Relaxed structures from a DFT study of these cases:
- cleavage on the (110) plane of Mo (Im-3m)
- the (110) surface of Mo (Im-3m); cut between atomic planes 2.23 Å apart

They can include metastable forms, forms that only their symmetry keeps from distorting, and reference structures, such as a clean host or a free molecule. Many lattices were held, and may come from another functional. Learned potentials proposed many of the starting structures, and made any amorphous part.

A slab (7 Mo atoms), relaxed in r2SCAN with the first atom held:
7
Lattice="2.7292 0 0 -0.9097 2.5731 0 0 0 25.9" pbc="T T F"
Mo -0.91 2.573 12.935
Mo 0.913 1.291 6.337
Mo 0.001 0.001 8.463
Mo 0.91 1.286 10.704
Mo 0.91 1.286 15.166
Mo 1.818 2.571 17.407
Mo 0.906 1.281 19.533
